Relaxed crystal structures

WSiC2 (P63mc), relaxed in r2SCAN:
{"group": "P6_3mc", "cell": {"a": 2.989, "c": 10.692}, "sites": [["W", "2a", 0, 0, 0.134], ["C", "2b", "1/3", "2/3", -0.0121], ["C", "2b", "1/3", "2/3", 0.2493], ["Si", "2b", "1/3", "2/3", 0.4156]]}

W3Be4C5 (P-6m2), relaxed in r2SCAN:
{"group": "P-6m2", "cell": {"a": 2.975, "c": 13.234}, "sites": [["W", "1a", 0, 0, 0], ["W", "2g", 0, 0, 0.3946], ["C", "2h", "1/3", "2/3", 0.1054], ["Be", "2i", "2/3", "1/3", 0.148], ["Be", "2h", "1/3", "2/3", 0.247], ["C", "2i", "2/3", "1/3", 0.2888], ["C", "1f", "2/3", "1/3", 0.5]]}

ScW4C5 (P63/mmc), relaxed in r2SCAN:
{"group": "P6_3/mmc", "cell": {"a": 2.973, "c": 27.801}, "sites": [["Sc", "2a", 0, 0, 0], ["W", "4f", "1/3", "2/3", 0.5972], ["W", "4f", "1/3", "2/3", 0.6991], ["C", "4f", "1/3", "2/3", 0.0524], ["C", "4f", "1/3", "2/3", 0.1499], ["C", "2c", "1/3", "2/3", 0.25]]}

ScW2C3 (P63/mmc), relaxed in PBEsol:
{"group": "P6_3/mmc", "cell": {"a": 3.007, "c": 16.297}, "sites": [["Sc", "2a", 0, 0, 0], ["W", "4f", "1/3", "2/3", 0.6635], ["C", "4f", "1/3", "2/3", 0.0879], ["C", "2c", "1/3", "2/3", 0.25]]}
